Relaxed structures: Pm-3m TmIn3(100) on F-43m LiAlGe(110)

6 cells of TmIn3(100) on 5 of LiAlGe(110), with [012] along [1-11]; the film is strained by +3.3% and −2.6% in the plane and −0.2% along its normal. The learned potential PET-MAD placed the film on the substrate, for up to three pairs of terminations. DFT then relaxed up to 6 Å on each side of the interface, with the rest of the substrate held and the rest of the film rigid, and the same atoms of each slab alone.

The interface (55 Al, 55 Ge, 54 In, 55 Li and 18 Tm atoms), relaxed in r2SCAN+rVV10:
237
Lattice="-8.4164 5.9513 0 -4.2082 -11.9025 0 0 0 50.4" pbc="T T F"
Li -8.417 -6.113 7.443
Li -4.209 -6.113 7.443
Li -8.417 -0.162 7.443
Li -4.209 -0.162 7.443
Li -8.417 5.789 7.443
Ge -10.521 -4.514 7.664
Ge -6.313 -4.514 7.664
Ge -2.105 -4.514 7.664
Ge -6.313 1.437 7.664
Ge -2.105 1.437 7.664
Al -4.209 -9.316 8.223
Al -8.417 -3.365 8.223
Al -4.209 -3.365 8.223
Al -8.417 2.587 8.223
Al -4.209 2.587 8.223
Ge -8.416 -7.389 9.85
Ge -4.208 -7.389 9.85
Al -10.52 -5.888 9.808
Al -6.312 -5.888 9.808
Al -2.104 -5.888 9.808
Ge -8.416 -1.438 9.85
Ge -4.208 -1.438 9.85
Al -6.312 0.063 9.808
Al -2.104 0.063 9.808
Ge -8.416 4.513 9.85
Li -6.312 -8.897 9.908
Li -10.52 -2.945 9.908
Li -6.312 -2.945 9.908
Li -2.104 -2.945 9.908
Li -6.312 3.006 9.908
Al -4.208 -8.937 11.966
Li -8.416 -5.957 11.976
Li -4.208 -5.957 11.976
Ge -10.52 -4.473 11.993
Ge -6.312 -4.473 11.993
Ge -2.104 -4.473 11.993
Al -8.416 -2.986 11.966
Al -4.208 -2.986 11.966
Li -8.416 -0.006 11.976
Li -4.208 -0.006 11.976
Ge -6.312 1.478 11.993
Ge -2.104 1.478 11.993
Al -8.416 2.965 11.966
Al -4.208 2.965 11.966
Li -8.416 5.945 11.976
Li -6.312 -8.927 14.076
Ge -8.416 -7.439 14.076
Ge -4.208 -7.439 14.076
Al -10.521 -5.951 14.076
Al -6.312 -5.951 14.076
Al -2.104 -5.951 14.076
Li -10.521 -2.976 14.076
Li -6.312 -2.976 14.076
Li -2.104 -2.976 14.076
Ge -8.416 -1.488 14.076
Ge -4.208 -1.488 14.076
Al -6.312 0 14.076
Al -2.104 0 14.076
Li -6.312 2.976 14.076
Ge -8.416 4.463 14.076
Al -4.208 -8.927 16.18
Li -8.416 -5.951 16.18
Li -4.208 -5.951 16.18
Ge -10.521 -4.463 16.18
Ge -6.312 -4.463 16.18
Ge -2.104 -4.463 16.18
Al -8.416 -2.976 16.18
Al -4.208 -2.976 16.18
Li -8.416 0 16.18
Li -4.208 0 16.18
Li 0 0 16.18
Ge -6.312 1.488 16.18
Ge -2.104 1.488 16.18
Al -8.416 2.976 16.18
Al -4.208 2.976 16.18
Li -6.312 -8.927 18.284
Ge -8.416 -7.439 18.284
Ge -4.208 -7.439 18.284
Al -10.521 -5.951 18.284
Al -6.312 -5.951 18.284
Al -2.104 -5.951 18.284
Li -10.521 -2.976 18.284
Li -6.312 -2.976 18.284
Li -2.104 -2.976 18.284
Ge -8.416 -1.488 18.284
Ge -4.208 -1.488 18.284
Al -6.312 0 18.284
Al -2.104 0 18.284
Li -6.312 2.976 18.284
Ge -8.416 4.463 18.284
Al -4.208 -8.927 20.388
Li -8.416 -5.951 20.388
Li -4.208 -5.951 20.388
Ge -10.521 -4.463 20.388
Ge -6.312 -4.463 20.388
Ge -2.104 -4.463 20.388
Al -8.416 -2.976 20.388
Al -4.208 -2.976 20.388
Li -8.416 0 20.388
Li -4.208 0 20.388
Li 0 0 20.388
Ge -6.312 1.488 20.388
Ge -2.104 1.488 20.388
Al -8.416 2.976 20.388
Al -4.208 2.976 20.388
Li -6.312 -8.927 22.492
Ge -8.416 -7.439 22.492
Ge -4.208 -7.439 22.492
Al -10.521 -5.951 22.492
Al -6.312 -5.951 22.492
Al -2.104 -5.951 22.492
Li -10.521 -2.976 22.492
Li -6.312 -2.976 22.492
Li -2.104 -2.976 22.492
Ge -8.416 -1.488 22.492
Ge -4.208 -1.488 22.492
Al -6.312 0 22.492
Al -2.104 0 22.492
Li -6.312 2.976 22.492
Ge -8.416 4.463 22.492
Li -4.208 -11.884 24.559
Al -4.193 -8.938 24.596
Li -4.193 -5.965 24.609
Li -8.413 -5.932 24.586
Ge -10.516 -4.458 24.622
Ge -6.304 -4.469 24.624
Ge -2.109 -4.457 24.628
Al -8.415 -2.971 24.621
Al -4.228 -2.972 24.611
Li -8.424 -0.002 24.613
Li -4.235 0.012 24.587
Ge -6.324 1.489 24.622
Ge -2.112 1.49 24.554
Al -8.416 2.975 24.578
Al -4.221 2.974 24.58
Li -6.311 -8.911 26.625
Al -2.123 0.025 26.639
Ge -8.431 4.492 26.618
Ge -4.171 -7.488 26.728
Ge -8.412 -7.438 26.662
Al -10.552 -5.951 26.734
Al -6.236 -5.987 26.731
Li -2.17 -2.937 26.71
Ge -8.423 -1.479 26.742
Ge -4.26 -1.433 26.721
Al -2.109 -5.929 26.769
Li -10.489 -3.012 26.784
Li -6.345 -3.029 26.776
Al -6.362 0.03 26.772
Li -6.269 2.94 26.784
Li -8.37 -5.798 28.425
Ge -6.327 -10.392 28.635
Al -8.463 2.96 28.578
Li -4.086 -6.182 28.845
Al -4.28 -2.864 28.816
Li -8.507 -0.029 28.833
Al -4.235 -9.048 28.858
Al -8.322 -8.763 28.905
Al -8.321 -2.954 28.887
Li -4.174 0.095 28.905
Ge -6.246 -4.573 28.972
Ge -10.463 -4.511 28.971
Ge -2.198 -4.358 28.966
Li -0.357 -0.311 28.988
Ge -6.386 1.495 29.006
In -5.128 -7.525 31.19
In -3.183 -1.501 31.189
In -11.539 -5.733 31.326
Tm -10.435 -2.673 31.27
Tm -6.451 -0.488 31.331
In -9.585 0.304 31.349
Tm -8.197 -6.51 31.379
Tm -4.253 -4.499 31.354
Tm -2.076 1.451 31.382
In -5.213 2.488 31.443
In -7.337 -3.479 31.492
Tm -8.459 3.231 31.451
In -4.146 -9.516 33.526
In -3.166 -6.565 33.548
In -7.287 -8.494 33.615
In -6.247 -5.529 33.611
In -9.484 -4.582 33.573
In -2.159 -3.569 33.56
In -5.212 -2.499 33.569
In -8.439 -1.57 33.645
In -1.086 -0.597 33.593
In -4.212 0.405 33.556
In -7.365 1.378 33.639
In -6.278 4.384 33.606
Tm -8.377 -6.522 35.839
In -11.564 -5.532 35.842
Tm -4.21 -4.542 35.846
In -7.347 -3.547 35.818
In -9.486 0.417 35.846
Tm -2.082 1.41 35.817
In -5.237 2.398 35.84
Tm -8.422 3.39 35.81
In -5.219 -7.526 35.858
Tm -10.503 -2.572 35.858
In -3.156 -1.569 35.861
Tm -6.305 -0.576 35.866
In -4.196 -9.504 38.103
In -7.352 -8.512 38.103
In -3.144 -6.528 38.103
In -6.3 -5.537 38.103
In -9.456 -4.545 38.103
In -2.092 -3.553 38.103
In -5.248 -2.561 38.103
In -8.404 -1.569 38.103
In -1.04 -0.577 38.103
In -4.196 0.415 38.103
In -7.352 1.407 38.103
In -6.3 4.382 38.103
Tm -8.406 -6.531 40.369
Tm -4.198 -4.547 40.369
Tm -10.51 -2.564 40.369
Tm -6.302 -0.58 40.369
Tm -2.094 1.404 40.369
Tm -8.406 3.387 40.369
In -5.251 -7.521 40.495
In -11.563 -5.537 40.495
In -7.355 -3.553 40.495
In -3.147 -1.57 40.495
In -9.459 0.414 40.495
In -5.251 2.398 40.495
In -4.196 -9.508 42.837
In -6.3 -5.54 42.837
In -2.092 -3.557 42.837
In -8.404 -1.573 42.837
In -4.196 0.411 42.837
In -6.3 4.379 42.837
In -7.351 -8.515 42.851
In -3.143 -6.531 42.851
In -9.455 -4.547 42.851
In -5.247 -2.564 42.851
In -1.039 -0.58 42.851
In -7.351 1.404 42.851

The strained slab of Pm-3m TmIn3(100) alone (54 In and 18 Tm atoms), relaxed in r2SCAN+rVV10:
72
Lattice="-8.4164 5.9513 0 -4.2082 -11.9025 0 0 0 25.6" pbc="T T F"
In -5.263 -7.501 7.015
In -11.576 -5.517 7.015
In -7.368 -3.534 7.015
In -3.16 -1.55 7.015
In -9.472 0.434 7.015
In -5.263 2.418 7.015
Tm -8.419 -6.509 7.219
Tm -4.212 -4.525 7.219
Tm -10.523 -2.542 7.219
Tm -6.316 -0.558 7.219
Tm -2.107 1.426 7.219
Tm -8.419 3.41 7.219
In -4.211 -9.485 9.372
In -7.367 -8.493 9.376
In -3.159 -6.509 9.376
In -6.315 -5.517 9.372
In -9.472 -4.525 9.376
In -2.107 -3.533 9.371
In -5.263 -2.542 9.376
In -8.419 -1.55 9.372
In -1.055 -0.558 9.376
In -4.211 0.434 9.371
In -7.367 1.426 9.376
In -6.315 4.402 9.371
In -5.262 -7.501 11.682
Tm -8.418 -6.509 11.657
In -11.575 -5.517 11.682
Tm -4.21 -4.525 11.657
In -7.366 -3.533 11.682
Tm -10.522 -2.542 11.657
In -3.158 -1.549 11.682
Tm -6.314 -0.558 11.657
In -9.471 0.434 11.682
Tm -2.106 1.426 11.657
In -5.262 2.418 11.682
Tm -8.418 3.41 11.657
In -4.209 -9.484 13.929
In -7.365 -8.492 13.929
In -3.157 -6.508 13.929
In -6.313 -5.517 13.929
In -9.469 -4.525 13.929
In -2.105 -3.533 13.929
In -5.261 -2.541 13.929
In -8.417 -1.549 13.929
In -1.053 -0.557 13.929
In -4.209 0.435 13.929
In -7.365 1.427 13.929
In -6.313 4.402 13.929
Tm -8.42 -6.511 16.194
Tm -4.211 -4.527 16.194
Tm -10.524 -2.544 16.194
Tm -6.316 -0.56 16.194
Tm -2.107 1.424 16.194
Tm -8.42 3.408 16.194
In -5.264 -7.501 16.32
In -11.577 -5.517 16.32
In -7.368 -3.533 16.32
In -3.16 -1.55 16.32
In -9.472 0.434 16.32
In -5.264 2.418 16.32
In -4.21 -9.488 18.663
In -7.365 -8.495 18.677
In -3.156 -6.511 18.677
In -6.314 -5.52 18.663
In -9.469 -4.527 18.677
In -2.105 -3.536 18.663
In -5.26 -2.544 18.677
In -8.418 -1.553 18.663
In -1.052 -0.56 18.677
In -4.21 0.431 18.663
In -7.365 1.424 18.677
In -6.314 4.399 18.663

The interface (55 Al, 55 Ge, 54 In, 55 Li and 18 Tm atoms), relaxed in r2SCAN+rVV10:
237
Lattice="-8.4164 5.9513 0 -4.2082 -11.9025 0 0 0 50.4" pbc="T T F"
Li -8.417 -6.113 7.471
Li -4.209 -6.113 7.471
Li -8.417 -0.162 7.471
Li -4.209 -0.162 7.471
Li -8.417 5.789 7.471
Ge -10.521 -4.514 7.692
Ge -6.313 -4.514 7.692
Ge -2.105 -4.514 7.692
Ge -6.313 1.437 7.692
Ge -2.105 1.437 7.692
Al -4.209 -9.316 8.252
Al -8.417 -3.365 8.252
Al -4.209 -3.365 8.252
Al -8.417 2.587 8.252
Al -4.209 2.587 8.252
Al -10.52 -5.888 9.837
Al -6.312 -5.888 9.837
Al -2.104 -5.888 9.837
Al -6.312 0.063 9.837
Al -2.104 0.063 9.837
Li -6.312 -8.897 9.937
Ge -8.416 -7.389 9.878
Ge -4.208 -7.389 9.878
Li -10.52 -2.945 9.937
Li -6.312 -2.945 9.937
Li -2.104 -2.945 9.937
Ge -8.416 -1.438 9.878
Ge -4.208 -1.438 9.878
Li -6.312 3.006 9.937
Ge -8.416 4.513 9.878
Al -4.208 -8.937 11.994
Li -8.416 -5.957 12.004
Li -4.208 -5.957 12.004
Ge -10.52 -4.473 12.022
Ge -6.312 -4.473 12.022
Ge -2.104 -4.473 12.022
Al -8.416 -2.986 11.994
Al -4.208 -2.986 11.994
Li -8.416 -0.006 12.004
Li -4.208 -0.006 12.004
Ge -6.312 1.478 12.022
Ge -2.104 1.478 12.022
Al -8.416 2.965 11.994
Al -4.208 2.965 11.994
Li -8.416 5.945 12.004
Li -6.312 -8.927 14.104
Ge -8.416 -7.439 14.104
Ge -4.208 -7.439 14.104
Al -10.521 -5.951 14.104
Al -6.312 -5.951 14.104
Al -2.104 -5.951 14.104
Li -10.521 -2.976 14.104
Li -6.312 -2.976 14.104
Li -2.104 -2.976 14.104
Ge -8.416 -1.488 14.104
Ge -4.208 -1.488 14.104
Al -6.312 0 14.104
Al -2.104 0 14.104
Li -6.312 2.976 14.104
Ge -8.416 4.463 14.104
Al -4.208 -8.927 16.208
Li -8.416 -5.951 16.208
Li -4.208 -5.951 16.208
Ge -10.521 -4.463 16.208
Ge -6.312 -4.463 16.208
Ge -2.104 -4.463 16.208
Al -8.416 -2.976 16.208
Al -4.208 -2.976 16.208
Li -8.416 0 16.208
Li -4.208 0 16.208
Li 0 0 16.208
Ge -6.312 1.488 16.208
Ge -2.104 1.488 16.208
Al -8.416 2.976 16.208
Al -4.208 2.976 16.208
Li -6.312 -8.927 18.313
Ge -8.416 -7.439 18.313
Ge -4.208 -7.439 18.313
Al -10.521 -5.951 18.313
Al -6.312 -5.951 18.313
Al -2.104 -5.951 18.313
Li -10.521 -2.976 18.313
Li -6.312 -2.976 18.313
Li -2.104 -2.976 18.313
Ge -8.416 -1.488 18.313
Ge -4.208 -1.488 18.313
Al -6.312 0 18.313
Al -2.104 0 18.313
Li -6.312 2.976 18.313
Ge -8.416 4.463 18.313
Al -4.208 -8.927 20.417
Li -8.416 -5.951 20.417
Li -4.208 -5.951 20.417
Ge -10.521 -4.463 20.417
Ge -6.312 -4.463 20.417
Ge -2.104 -4.463 20.417
Al -8.416 -2.976 20.417
Al -4.208 -2.976 20.417
Li -8.416 0 20.417
Li -4.208 0 20.417
Li 0 0 20.417
Ge -6.312 1.488 20.417
Ge -2.104 1.488 20.417
Al -8.416 2.976 20.417
Al -4.208 2.976 20.417
Li -6.312 -8.927 22.521
Ge -8.416 -7.439 22.521
Ge -4.208 -7.439 22.521
Al -10.521 -5.951 22.521
Al -6.312 -5.951 22.521
Al -2.104 -5.951 22.521
Li -10.521 -2.976 22.521
Li -6.312 -2.976 22.521
Li -2.104 -2.976 22.521
Ge -8.416 -1.488 22.521
Ge -4.208 -1.488 22.521
Al -6.312 0 22.521
Al -2.104 0 22.521
Li -6.312 2.976 22.521
Ge -8.416 4.463 22.521
Li -4.226 -11.88 24.61
Ge -6.328 -10.396 24.612
Al -8.428 -8.904 24.621
Al -4.214 -8.939 24.625
Li -4.217 -5.963 24.63
Li -8.422 -5.913 24.598
Ge -6.299 -4.468 24.629
Ge -2.107 -4.482 24.614
Al -8.406 -2.992 24.641
Al -4.212 -2.975 24.622
Li -8.408 -0.003 24.63
Li -4.212 0.003 24.614
Ge -6.316 1.491 24.644
Al -8.428 2.971 24.625
Ge -10.532 -4.449 24.655
Li -6.384 -8.878 26.683
Ge -4.216 -7.482 26.729
Ge -8.428 -7.334 26.695
Li -6.256 -2.977 26.734
Li -2.119 -2.97 26.662
Ge -8.398 -1.522 26.743
Ge -4.195 -1.47 26.725
Al -10.514 -0.071 26.693
Al -2.176 0.036 26.711
Li -6.313 3.089 26.662
Ge -8.468 4.522 26.714
Al -10.567 -5.924 26.772
Al -6.271 -5.948 26.751
Al -6.288 -0.013 26.752
Li -10.512 -3.008 26.851
Ge -2.074 -4.555 28.711
Ge -6.332 1.626 28.725
Al -8.477 2.892 28.67
Al -4.354 -9.001 28.81
Al -8.504 -8.781 28.788
Li -8.331 -5.875 28.834
Ge -6.165 -4.454 28.845
Al -4.097 -3.03 28.763
Li -8.336 -0.009 28.842
Ge -2.291 1.56 28.782
Li -4.135 -6.136 28.93
Al -8.182 -2.888 28.935
Li -0.351 -0.15 28.917
Ge -10.614 -4.511 29.052
Li -4.409 -0.143 29.136
In -7.045 -1.215 31.108
In -5.762 -7.953 31.249
In -8.913 -7.273 31.205
In -10.302 0.13 31.193
In -11.207 -2.767 31.328
In -3.862 -2.012 31.296
In -9.107 3.295 31.324
In -11.741 -5.898 31.376
In -5.007 -5.02 31.416
In -8.18 -4.23 31.424
In -2.54 0.827 31.384
In -5.963 1.793 31.375
In -8.076 0.965 33.403
In -7.953 -9.062 33.526
In -6.009 -3.004 33.47
Tm -2.778 -3.97 33.648
Tm -9.164 -1.966 33.617
Tm -4.867 -0.105 33.621
Tm -4.807 -9.982 33.682
In -3.878 -6.95 33.701
Tm -7.029 -6.087 33.69
In -10.102 -4.974 33.747
In -1.65 -1.053 33.672
Tm -6.837 3.918 33.661
In -7.001 -1.021 35.841
In -5.899 1.905 35.849
In -5.932 -8.012 35.887
In -9.064 -7.006 35.914
In -12.219 -6.025 35.891
In -4.891 -4.989 35.866
In -7.982 -3.986 35.873
In -11.174 -3.008 35.898
In -3.842 -2.038 35.869
In -10.131 -0.02 35.87
In -2.757 0.926 35.877
In -9.034 2.899 35.863
Tm -4.866 -9.97 38.12
In -8.022 -8.978 38.12
In -3.814 -6.994 38.12
Tm -6.97 -6.002 38.12
In -10.126 -5.011 38.12
Tm -2.762 -4.019 38.12
In -5.918 -3.027 38.12
Tm -9.074 -2.035 38.12
In -1.71 -1.043 38.12
Tm -4.866 -0.051 38.12
In -8.022 0.941 38.12
Tm -6.97 3.916 38.12
In -5.922 -7.985 40.447
In -12.234 -6.002 40.447
In -8.026 -4.018 40.447
In -3.818 -2.034 40.447
In -10.13 -0.05 40.447
In -5.922 1.933 40.447
In -9.08 -6.994 40.452
In -4.872 -5.01 40.452
In -11.184 -3.027 40.452
In -6.976 -1.043 40.452
In -2.767 0.941 40.452
In -9.08 2.925 40.452
Tm -4.872 -9.97 42.68
Tm -6.976 -6.002 42.68
Tm -2.768 -4.018 42.68
Tm -9.08 -2.035 42.68
Tm -4.872 -0.051 42.68
Tm -6.976 3.917 42.68
In -8.028 -8.978 42.818
In -3.82 -6.994 42.818
In -10.132 -5.01 42.818
In -5.924 -3.027 42.818
In -1.716 -1.043 42.818
In -8.028 0.941 42.818

The strained slab of Pm-3m TmIn3(100) alone (54 In and 18 Tm atoms), relaxed in r2SCAN+rVV10:
72
Lattice="-8.4164 5.9513 0 -4.2082 -11.9025 0 0 0 25.6" pbc="T T F"
In -5.938 -7.964 7.012
In -12.254 -5.98 7.012
In -8.044 -3.996 7.011
In -3.836 -2.013 7.013
In -10.148 -0.029 7.013
In -5.94 1.955 7.011
In -9.096 -6.972 7.058
In -4.888 -4.988 7.06
In -11.202 -3.004 7.058
In -6.992 -1.021 7.058
In -2.784 0.963 7.058
In -9.097 2.947 7.059
In -8.045 -8.955 9.387
In -3.837 -6.972 9.389
In -10.15 -4.988 9.386
In -5.942 -3.004 9.388
In -1.734 -1.02 9.388
In -8.046 0.963 9.388
Tm -4.889 -9.947 9.491
Tm -6.994 -5.98 9.49
Tm -2.785 -3.996 9.49
Tm -9.098 -2.012 9.49
Tm -4.89 -0.028 9.49
Tm -6.993 3.939 9.49
In -5.942 -7.963 11.713
In -9.097 -6.971 11.714
In -12.253 -5.979 11.713
In -4.889 -4.987 11.714
In -8.045 -3.995 11.713
In -11.201 -3.004 11.715
In -3.837 -2.012 11.713
In -6.993 -1.02 11.715
In -10.149 -0.028 11.713
In -2.785 0.964 11.715
In -5.941 1.956 11.713
In -9.097 2.948 11.714
Tm -4.888 -9.946 13.977
In -8.044 -8.954 13.977
In -3.836 -6.971 13.977
Tm -6.992 -5.979 13.977
In -10.149 -4.987 13.977
Tm -2.784 -3.995 13.977
In -5.94 -3.003 13.977
Tm -9.097 -2.011 13.977
In -1.732 -1.019 13.977
Tm -4.888 -0.028 13.977
In -8.045 0.964 13.977
Tm -6.992 3.94 13.977
In -5.944 -7.962 16.305
In -9.102 -6.971 16.31
In -12.256 -5.978 16.305
In -4.894 -4.987 16.31
In -8.048 -3.994 16.305
In -11.206 -3.003 16.31
In -3.84 -2.01 16.305
In -6.998 -1.019 16.31
In -10.152 -0.027 16.305
In -2.79 0.965 16.31
In -5.944 1.957 16.305
In -9.102 2.948 16.31
Tm -4.894 -9.946 18.538
Tm -6.998 -5.978 18.538
Tm -2.79 -3.995 18.538
Tm -9.102 -2.011 18.538
Tm -4.894 -0.027 18.538
Tm -6.998 3.94 18.538
In -8.05 -8.954 18.676
In -3.842 -6.971 18.676
In -10.154 -4.987 18.676
In -5.946 -3.003 18.676
In -1.738 -1.019 18.676
In -8.05 0.965 18.676
